Relaxed point defects in MgZn4O5 (P3m1)

Each is one defect in a periodic cell, named by the atoms that it adds and removes. Nearby atoms may have rearranged, and its site needn't be the most stable one. Unless it was free, the lattice is the bulk crystal's, which may come from another functional.

C in place of one O atom (CMg18O89Zn72, charge -1, atomic moments summing to 0.7 μB), relaxed in r2SCAN:
180
Lattice="9.7352 0 0 4.8676 8.4309 0 0 0 25.9006" pbc="T T T"
Mg 0 -0.001 0.009
Mg 3.248 0.002 0.003
Mg 6.488 0 0.007
Mg 1.625 2.813 0.006
Mg 4.867 2.813 0.003
Mg 8.111 2.813 0.01
Mg 3.246 5.62 0.004
Mg 6.489 5.621 0.008
Mg 9.737 5.624 0.003
O 3.247 1.875 0.579
O 6.489 1.875 0.58
O 9.737 1.876 0.577
O 4.868 4.685 0.583
O 8.115 4.688 0.579
O 11.358 4.686 0.58
O 6.493 7.497 0.579
O 9.736 7.495 0.582
O 12.98 7.494 0.58
Zn 9.733 1.872 2.55
Zn 3.243 1.872 2.551
Zn 6.486 1.872 2.551
Zn 4.864 4.681 2.554
Zn 8.111 4.683 2.551
Zn 11.355 4.683 2.551
Zn 6.488 7.492 2.55
Zn 9.731 7.492 2.553
Zn 12.977 7.491 2.551
O 3.242 -0.001 3.193
O 6.489 -0.001 3.191
O 9.733 -0.001 3.19
O 4.866 2.808 3.194
O 8.111 2.809 3.19
O 11.355 2.809 3.192
O 6.489 5.62 3.191
O 9.733 5.619 3.194
O 12.977 5.62 3.194
Mg 0 0.001 5.166
Mg 3.243 0.001 5.169
Mg 6.492 0.001 5.166
Mg 1.622 2.81 5.168
Mg 4.867 2.808 5.171
Mg 8.113 2.81 5.166
Mg 6.49 5.621 5.168
Mg 9.734 5.619 5.17
Mg 12.978 5.621 5.17
O 3.243 1.874 5.728
O 6.493 1.874 5.726
O 9.736 1.874 5.729
O 4.868 4.684 5.719
O 8.112 4.682 5.726
O 11.357 4.683 5.728
O 6.489 7.495 5.726
O 9.737 7.495 5.716
O 12.982 7.496 5.726
Zn 3.236 1.871 7.72
Zn 6.492 1.87 7.717
Zn 9.732 1.87 7.72
Zn 4.864 4.681 7.707
Zn 8.108 4.678 7.716
Zn 11.352 4.677 7.72
Zn 6.482 7.492 7.717
Zn 9.734 7.493 7.703
Zn 12.979 7.495 7.716
O 4.866 2.808 8.301
O 8.111 2.808 8.321
O 11.352 2.807 8.322
O 6.485 5.617 8.304
O 9.73 5.623 8.302
O 12.978 5.619 8.301
O 8.112 8.424 8.302
O 11.353 8.428 8.31
O 14.6 8.43 8.322
Zn 6.491 0.002 10.307
Zn 9.736 0.009 10.327
Zn 4.877 2.809 10.296
Zn 8.122 2.807 10.325
Zn 11.351 2.806 10.328
Zn 3.248 5.627 10.296
Zn 6.488 5.618 10.3
Zn 9.73 5.633 10.297
Zn 8.12 8.423 10.297
O 3.256 1.866 10.867
O 6.49 1.872 10.899
O 9.733 1.872 10.932
O 4.865 4.681 10.884
O 8.114 4.691 10.884
O 11.355 4.697 10.866
O 6.498 7.49 10.882
O 9.739 7.497 10.91
O 12.977 7.493 10.894
Zn 3.264 1.858 12.861
Zn 6.494 1.876 12.903
Zn 4.856 4.676 12.879
Zn 8.114 4.694 12.882
Zn 11.354 4.707 12.86
Zn 6.502 7.486 12.881
Zn 9.741 7.498 12.912
Zn 12.983 7.492 12.899
Zn 9.724 1.863 12.97
O 1.661 2.832 13.383
O 6.496 0.002 13.496
O 4.866 2.809 13.485
O 8.087 2.837 13.475
O 3.243 5.617 13.483
O 6.479 5.611 13.473
O 9.736 5.625 13.494
O 4.878 8.388 13.468
O 8.116 8.429 13.494
Zn 11.31 2.796 15.384
Zn 0.108 0.022 15.507
Zn 3.256 0.012 15.494
Zn 6.553 0.034 15.493
Zn 4.872 2.81 15.478
Zn 8.194 2.894 15.512
Zn 3.252 5.622 15.476
Zn 6.476 5.609 15.465
Zn 9.752 5.633 15.495
O 3.242 1.899 16.068
O 6.508 1.917 16.075
C 9.734 1.864 16.109
O 4.863 4.679 16.093
O 11.378 4.681 16.071
O 8.1 4.771 16.114
O 6.557 7.434 16.11
O 9.777 7.524 16.079
O 13.024 7.481 16.076
Zn 3.197 1.877 18.047
Zn 11.338 4.643 18.049
Zn 9.659 1.834 18.052
Zn 6.499 1.891 18.056
Zn 4.858 4.678 18.074
Zn 8.103 4.67 18.084
Zn 6.47 7.493 18.079
Zn 9.739 7.497 18.058
Zn 13.002 7.492 18.056
O 3.245 -0.001 18.699
O 6.499 0.005 18.693
O 4.842 2.796 18.695
O 11.324 2.792 18.731
O 6.476 5.613 18.723
O 9.736 5.624 18.7
O 12.958 5.606 18.698
O 8.063 2.833 18.8
O 4.862 8.38 18.799
Zn 3.244 0.004 20.673
Zn 6.5 0.006 20.669
Zn 4.866 2.807 20.669
Zn 8.106 2.816 20.743
Zn 11.348 2.806 20.684
Zn 6.494 5.625 20.687
Zn 9.738 5.62 20.673
Zn 12.977 5.622 20.67
Zn 4.869 8.426 20.741
O 3.243 1.874 21.321
O 6.473 1.867 21.341
O 4.865 4.682 21.311
O 8.117 4.702 21.346
O 11.356 4.684 21.322
O 6.507 7.491 21.345
O 9.739 7.497 21.3
O 12.966 7.484 21.342
O 9.734 1.875 21.356
Zn 3.244 1.872 23.286
Zn 6.482 1.868 23.304
Zn 9.733 1.872 23.314
Zn 4.864 4.682 23.277
Zn 8.111 4.689 23.307
Zn 11.355 4.683 23.287
Zn 6.493 7.491 23.306
Zn 9.733 7.494 23.265
Zn 12.971 7.488 23.304
O 3.252 0 23.943
O 1.625 2.812 23.946
O 4.862 2.814 23.944
O 3.245 5.614 23.945
O 6.482 5.616 23.949
O 9.738 5.627 23.943
O 11.349 8.426 23.948
O 8.107 2.812 23.951
O 4.865 8.425 23.95

C in place of one O atom (CMg18O89Zn72, charge +1, atomic moments summing to 2.2 μB), relaxed in r2SCAN:
180
Lattice="9.7352 0 0 4.8676 8.4309 0 0 0 25.9006" pbc="T T T"
Mg 1.62 2.807 0
Mg 4.864 2.807 0
Mg 8.108 2.808 0
Mg 6.487 5.617 0.001
Mg 9.732 5.618 0.001
Mg 12.977 5.617 0.001
Mg 4.865 8.427 0.001
Mg 8.11 8.428 0.001
Mg 11.354 8.427 0.001
O 3.243 1.871 0.553
O 6.488 1.871 0.553
O 9.732 1.871 0.551
O 4.865 4.681 0.553
O 8.111 4.682 0.553
O 11.355 4.681 0.553
O 6.488 7.491 0.553
O 9.733 7.491 0.553
O 12.978 7.492 0.553
Zn 3.239 1.869 2.532
Zn 6.484 1.87 2.532
Zn 9.73 1.87 2.531
Zn 4.862 4.68 2.532
Zn 8.107 4.68 2.531
Zn 11.352 4.68 2.531
Zn 6.484 7.49 2.532
Zn 9.729 7.49 2.532
Zn 12.975 7.49 2.532
O 4.863 2.807 3.163
O 8.108 2.807 3.162
O 11.353 2.808 3.162
O 6.486 5.617 3.163
O 9.73 5.617 3.163
O 12.975 5.617 3.163
O 8.109 8.428 3.164
O 11.353 8.428 3.163
O 14.599 8.428 3.163
Mg 0 0.001 5.13
Mg 3.245 0.001 5.131
Mg 6.49 0.002 5.13
Mg 4.867 2.812 5.13
Mg 8.112 2.812 5.129
Mg 11.358 2.812 5.129
Mg 3.245 5.622 5.13
Mg 6.49 5.622 5.13
Mg 9.735 5.622 5.13
O 3.245 1.876 5.703
O 6.491 1.876 5.703
O 9.736 1.876 5.701
O 4.868 4.686 5.703
O 8.113 4.686 5.702
O 11.358 4.686 5.702
O 6.491 7.496 5.703
O 9.736 7.496 5.702
O 12.981 7.496 5.702
Zn 3.243 1.874 7.672
Zn 6.489 1.874 7.671
Zn 9.734 1.874 7.668
Zn 4.866 4.685 7.671
Zn 8.112 4.685 7.67
Zn 11.356 4.685 7.67
Zn 6.489 7.495 7.671
Zn 9.734 7.495 7.67
Zn 12.978 7.495 7.67
O 3.245 0.001 8.311
O 6.489 0.001 8.311
O 9.734 0.002 8.311
O 4.867 2.811 8.311
O 8.113 2.812 8.311
O 11.356 2.812 8.311
O 6.49 5.622 8.311
O 9.734 5.622 8.312
O 12.979 5.622 8.311
Zn 0.008 0.01 10.281
Zn 3.256 0.009 10.283
Zn 6.496 0.009 10.282
Zn 1.631 2.82 10.281
Zn 4.877 2.82 10.282
Zn 8.122 2.82 10.281
Zn 3.255 5.629 10.282
Zn 6.497 5.629 10.282
Zn 9.744 5.633 10.283
O 3.251 1.883 10.92
O 6.499 1.883 10.92
O 9.743 1.883 10.927
O 4.874 4.692 10.92
O 8.12 4.692 10.92
O 11.365 4.692 10.92
O 6.497 7.504 10.919
O 9.742 7.503 10.928
O 12.988 7.503 10.919
Zn 3.252 1.87 12.883
Zn 6.485 1.871 12.882
Zn 9.735 1.88 12.887
Zn 4.866 4.686 12.887
Zn 8.111 4.703 12.882
Zn 11.357 4.703 12.882
Zn 6.497 7.492 12.881
Zn 9.734 7.499 12.898
Zn 12.973 7.495 12.881
O 0.002 0.003 13.534
O 3.241 0.005 13.528
O 6.495 0.006 13.527
O 1.628 2.821 13.534
O 4.869 2.813 13.528
O 8.111 2.821 13.535
O 6.488 5.625 13.53
O 9.735 5.623 13.529
O 12.983 5.627 13.529
Zn 4.875 2.822 15.496
Zn 1.694 2.853 15.484
Zn 8.05 2.852 15.483
Zn 3.259 5.625 15.497
Zn 6.488 5.623 15.498
Zn 9.738 5.632 15.5
Zn 4.87 8.36 15.482
Zn 8.122 8.43 15.499
Zn 11.352 8.43 15.498
O 3.254 1.881 16.129
O 6.493 1.878 16.13
C 9.744 1.882 16.131
O 4.871 4.687 16.127
O 8.115 4.686 16.13
O 11.367 4.69 16.129
O 6.491 7.499 16.13
O 9.738 7.498 16.129
O 12.984 7.498 16.13
Zn 3.252 1.867 18.129
Zn 6.484 1.867 18.13
Zn 4.867 4.679 18.118
Zn 8.11 4.686 18.126
Zn 11.36 4.686 18.128
Zn 6.496 7.482 18.126
Zn 9.734 7.488 18.119
Zn 12.975 7.484 18.129
Zn 9.738 1.869 18.203
O 1.622 2.805 18.732
O 4.869 2.808 18.717
O 8.117 2.804 18.73
O 3.247 5.615 18.718
O 6.489 5.614 18.719
O 9.735 5.614 18.715
O 4.868 8.43 18.727
O 8.111 8.428 18.715
O 11.359 8.427 18.715
Zn 1.629 2.81 20.746
Zn 4.87 2.808 20.716
Zn 8.111 2.81 20.744
Zn 3.249 5.614 20.716
Zn 6.491 5.615 20.716
Zn 9.737 5.621 20.712
Zn 4.87 8.421 20.741
Zn 8.117 8.425 20.712
Zn 11.357 8.425 20.712
O 3.249 1.867 21.312
O 6.49 1.867 21.312
O 9.737 1.868 21.316
O 4.869 4.679 21.313
O 8.115 4.683 21.313
O 11.358 4.684 21.313
O 6.494 7.488 21.312
O 9.736 7.49 21.312
O 12.979 7.488 21.312
Zn 3.241 1.867 23.312
Zn 6.483 1.867 23.312
Zn 9.729 1.867 23.317
Zn 4.862 4.679 23.31
Zn 8.108 4.681 23.312
Zn 11.352 4.681 23.312
Zn 6.487 7.488 23.311
Zn 9.73 7.489 23.309
Zn 12.972 7.487 23.311
O 4.863 2.806 23.922
O 8.107 2.806 23.921
O 11.353 2.806 23.92
O 6.486 5.616 23.922
O 9.731 5.617 23.923
O 12.976 5.615 23.922
O 4.863 8.424 23.921
O 8.109 8.426 23.922
O 11.353 8.426 23.922

C in place of one O atom (CMg18O89Zn72, charge +3, atomic moments summing to 0.7 μB), loosely relaxed in r2SCAN:
180
Lattice="9.7352 0 0 4.8676 8.4309 0 0 0 25.9006" pbc="T T T"
Mg 4.868 2.8 0.042
Mg 3.246 5.605 0.008
Mg 6.49 5.603 0.009
Mg 9.735 5.607 0.039
Mg 8.114 8.417 0.012
Mg 11.357 8.418 0.015
O 3.237 1.861 0.531
O 6.499 1.862 0.535
O 9.737 1.851 0.508
O 4.869 4.678 0.546
O 8.11 4.662 0.532
O 11.363 4.663 0.532
O 6.481 7.485 0.508
O 9.736 7.486 0.545
O 12.991 7.486 0.509
Zn 3.23 1.868 2.507
Zn 6.492 1.872 2.513
Zn 9.729 1.867 2.482
Zn 4.863 4.686 2.521
Zn 8.104 4.678 2.509
Zn 11.356 4.679 2.509
Zn 6.476 7.494 2.481
Zn 9.732 7.496 2.521
Zn 12.984 7.497 2.482
O 9.732 0.001 3.129
O 4.861 2.806 3.121
O 8.116 2.807 3.134
O 11.346 2.807 3.131
O 6.489 5.627 3.128
O 9.731 5.617 3.123
O 12.974 5.629 3.126
O 8.1 8.426 3.124
O 11.362 8.428 3.127
Mg 3.236 0.017 5.082
Mg 6.491 0.018 5.085
Mg 9.731 0.022 5.088
Mg 4.863 2.827 5.079
Mg 8.112 2.83 5.093
Mg 11.349 2.828 5.09
Mg 6.488 5.645 5.087
Mg 9.731 5.639 5.081
Mg 12.976 5.646 5.084
O 3.243 1.892 5.661
O 6.485 1.893 5.662
O 9.732 1.893 5.683
O 4.864 4.704 5.656
O 8.11 4.708 5.669
O 11.355 4.707 5.663
O 6.485 7.517 5.676
O 9.732 7.515 5.659
O 12.979 7.517 5.678
Zn 3.243 1.909 7.607
Zn 6.484 1.91 7.609
Zn 9.731 1.912 7.635
Zn 4.863 4.719 7.601
Zn 8.11 4.726 7.619
Zn 11.353 4.727 7.61
Zn 6.484 7.534 7.624
Zn 9.732 7.531 7.606
Zn 12.978 7.532 7.627
O 3.242 0.035 8.277
O 6.482 0.034 8.277
O 9.73 0.035 8.291
O 4.862 2.849 8.275
O 8.099 2.853 8.264
O 11.361 2.853 8.261
O 6.478 5.659 8.276
O 9.733 5.663 8.28
O 12.98 5.656 8.281
Zn 3.253 0.067 10.212
Zn 6.462 0.066 10.213
Zn 9.724 0.074 10.226
Zn 4.856 2.879 10.22
Zn 8.047 2.898 10.201
Zn 11.39 2.89 10.197
Zn 6.457 5.673 10.212
Zn 9.73 5.697 10.224
Zn 12.997 5.665 10.217
O 9.722 1.964 10.82
O 3.235 1.927 10.897
O 6.471 1.925 10.895
O 4.861 4.739 10.938
O 8.095 4.769 10.894
O 11.356 4.755 10.903
O 6.466 7.567 10.917
O 9.724 7.561 10.943
O 12.98 7.56 10.918
Zn 9.683 2.36 12.653
Zn 3.244 1.92 12.837
Zn 6.434 1.932 12.84
Zn 8.063 4.828 12.843
Zn 11.347 4.795 12.844
Zn 6.717 7.419 12.785
Zn 12.694 7.396 12.781
Zn 4.857 4.713 12.898
Zn 9.71 7.582 12.905
O 8.024 2.961 13.445
O 11.354 2.909 13.499
O 9.717 5.695 13.524
O 3.208 0.076 13.574
O 6.483 0.073 13.57
O 4.832 2.848 13.563
O 6.438 5.706 13.582
O 12.98 5.68 13.574
O 9.618 0.645 13.967
C 9.499 1.139 15.079
Zn 8.1 2.78 15.407
Zn 1.923 2.948 15.4
Zn 4.927 2.771 15.543
Zn 9.731 5.613 15.507
Zn 6.523 5.536 15.562
Zn 3.268 5.613 15.559
Zn 8.111 8.388 15.56
Zn 11.361 8.393 15.559
O 6.555 1.849 16.138
O 8.166 4.569 16.126
O 11.343 4.658 16.149
O 9.741 7.468 16.147
O 3.252 1.838 16.159
O 4.87 4.645 16.152
O 6.621 7.354 16.3
O 12.899 7.41 16.293
Zn 4.915 8.171 16.507
Zn 6.504 1.824 18.143
Zn 8.157 4.588 18.132
Zn 9.75 7.437 18.142
Zn 3.274 1.82 18.18
Zn 4.871 4.606 18.154
Zn 11.342 4.612 18.16
Zn 12.836 7.347 18.345
Zn 6.679 7.316 18.354
O 4.896 8.299 18.556
O 4.89 2.746 18.748
O 9.739 5.57 18.745
Zn 9.764 1.785 18.815
O 8.122 2.735 18.766
O 1.66 2.754 18.769
O 3.244 5.49 18.789
O 6.521 5.461 18.784
O 8.176 8.407 18.811
O 11.321 8.414 18.799
Zn 1.719 2.817 20.841
Zn 4.879 2.768 20.761
Zn 8.053 2.796 20.83
Zn 3.265 5.53 20.802
Zn 6.521 5.52 20.797
Zn 9.743 5.587 20.763
Zn 8.175 8.398 20.828
Zn 11.336 8.403 20.811
Zn 4.887 8.294 20.927
O 9.757 1.803 21.148
O 6.536 7.42 21.297
O 12.969 7.431 21.3
O 3.279 1.832 21.374
O 6.481 1.832 21.373
O 4.887 4.627 21.359
O 8.151 4.639 21.369
O 11.352 4.659 21.363
O 9.756 7.432 21.381
Zn 9.742 1.855 23.29
Zn 6.52 7.451 23.346
Zn 12.953 7.457 23.345
Zn 3.27 1.851 23.385
Zn 6.469 1.852 23.382
Zn 4.871 4.653 23.366
Zn 8.133 4.663 23.379
Zn 11.344 4.671 23.373
Zn 9.74 7.459 23.387
O 4.872 8.407 23.835
O 1.612 2.776 23.891
O 8.132 2.768 23.892
O 3.246 5.594 23.924
O 6.497 5.59 23.924
O 8.114 8.404 23.929
O 11.361 8.407 23.933
O 4.87 2.794 23.965
O 9.738 5.596 23.965
Mg 4.868 8.418 25.848
Mg 1.619 2.794 25.888
Mg 8.117 2.792 25.889
